Relaxed surfaces of Ca5Ga6O14 (Cmc21)

Miller indices refer to the conventional cell with roughly a = 11.4 Å, b = 11.2 Å, c = 10.5 Å. A slab's termination, or an adsorbate's site, needn't be the most stable one. Unless it was free, the lattice is the bulk crystal's, which may come from another functional.

A (110) slab with NH3 added as an adsorbate (Ca10Ga12H3NO28), relaxed in r2SCAN with the first 30 atoms held:
54
Lattice="8.0471 0 0 0 10.4724 0 0 0 23.1966" pbc="T T F"
O 0.343 6.712 6.301
O 4.2 6.209 6.467
Ca 6.538 5.677 6.679
O 2.375 8.964 6.665
Ca 1.941 5.153 6.83
Ga 3.815 7.898 6.774
Ga 0.982 7.978 7.425
O 7.916 4.035 7.536
O 4.977 8.979 7.622
O 3.284 3.832 7.904
Ga 0.01 2.417 8.207
O 1.503 1.444 8.368
Ca 3.203 10.334 8.397
O 7.985 9.037 8.47
O 2.111 6.887 8.592
O 6.308 6.521 8.735
Ga 6.315 8.338 8.742
Ca 4.226 5.619 8.953
Ga 2.611 2.724 9.166
O 7 1.713 9.44
O 3.943 1.612 9.831
Ca 7.679 5.145 10.132
Ga 5.565 2.392 10.336
O 1.854 3.883 10.342
O 2.341 9.435 10.256
O 5.393 4.199 10.44
Ga 2.169 7.628 10.361
O 5.88 9.119 10.355
Ca 0.055 10.382 10.564
O 3.791 6.848 10.865
O 0.716 6.924 11.193
Ga 5.033 8.052 11.581
Ca 3.502 0.324 11.683
O 1.407 1.313 11.947
Ga 1.459 3.147 11.978
O 5.677 1.645 12.093
Ca 4.588 5.145 12.285
O 6.161 6.775 12.349
O 7.853 3.881 12.372
Ga 7.808 7.511 12.631
O 4.332 9.103 12.857
O 2.759 3.827 13.12
O 7.865 9.258 13.094
Ga 6.767 2.715 13.287
H 0.183 5.243 13.47
Ca 5.849 10.366 13.799
Ga 3.919 2.688 13.915
Ca 1.203 0.395 13.965
O 5.382 3.731 14.025
N 0.406 6.129 13.981
O 3.526 1.007 14.207
H 1.403 6.108 14.166
O 7.411 1.461 14.414
H 7.961 6.104 14.866

A (110) slab with NH3 added as an adsorbate (Ca10Ga12H3NO28), relaxed in r2SCAN with the first 30 atoms held:
54
Lattice="8.0471 0 0 0 10.4724 0 0 0 23.1966" pbc="T T F"
O 0.343 6.712 6.301
O 4.2 6.209 6.467
Ca 6.538 5.677 6.679
O 2.375 8.964 6.665
Ca 1.941 5.153 6.83
Ga 3.815 7.898 6.774
Ga 0.982 7.978 7.425
O 7.916 4.035 7.536
O 4.977 8.979 7.622
O 3.284 3.832 7.904
Ga 0.01 2.417 8.207
O 1.503 1.444 8.368
Ca 3.203 10.334 8.397
O 7.985 9.037 8.47
O 2.111 6.887 8.592
O 6.308 6.521 8.735
Ga 6.315 8.338 8.742
Ca 4.226 5.619 8.953
Ga 2.611 2.724 9.166
O 7 1.713 9.44
O 3.943 1.612 9.831
Ca 7.679 5.145 10.132
Ga 5.565 2.392 10.336
O 1.854 3.883 10.342
O 2.341 9.435 10.256
O 5.393 4.199 10.44
Ga 2.169 7.628 10.361
O 5.88 9.119 10.355
Ca 0.055 10.382 10.564
O 3.791 6.848 10.865
O 0.724 6.917 11.231
Ga 4.943 8.102 11.582
Ca 3.479 0.426 11.717
O 1.382 1.332 11.932
Ga 1.41 3.181 11.986
O 5.71 1.604 12.061
O 7.773 3.858 12.258
Ca 4.554 5.095 12.292
O 6.108 6.818 12.374
Ga 7.644 7.712 12.356
O 4.292 9.16 12.86
O 7.83 9.341 13.013
O 2.708 3.849 13.117
Ga 6.717 2.754 13.257
Ca 5.76 0.018 13.803
Ca 1.177 0.448 13.938
O 5.333 3.728 14.032
O 3.489 1.049 14.23
Ga 3.763 2.811 14.187
O 7.395 1.523 14.426
H 2.181 4.007 15.832
N 3.082 3.581 16.025
H 3.728 4.302 16.327
H 2.977 2.899 16.766
